Relaxed crystal structures

Zn3(PO4)2 (C2/c), relaxed in r2SCAN:
{"group": "C2/c", "cell": {"a": 8.195, "b": 5.648, "c": 14.967, "beta": 105.08}, "sites": [["Zn", "4e", 0, 0.248, 0.25], ["Zn", "8f", 0.2322, 0.4456, 0.9323], ["P", "8f", 0.1597, 0.4296, 0.6285], ["O", "8f", 0.0073, 0.4707, 0.3541], ["O", "8f", 0.1193, 0.1943, 0.5777], ["O", "8f", 0.2089, 0.0814, 0.2789], ["O", "8f", 0.217, 0.3929, 0.0628]]}

ZnP2O6 (C2/c), relaxed in r2SCAN:
{"group": "C2/c", "cell": {"a": 9.752, "b": 8.875, "c": 4.982, "beta": 108.43}, "sites": [["Zn", "4e", 0, 0.1171, 0.25], ["P", "8f", 0.2132, 0.4102, 0.2412], ["O", "8f", 0.125, 0.0733, 0.6577], ["O", "8f", 0.148, 0.494, 0.4585], ["O", "8f", 0.1496, 0.2571, 0.1912]]}
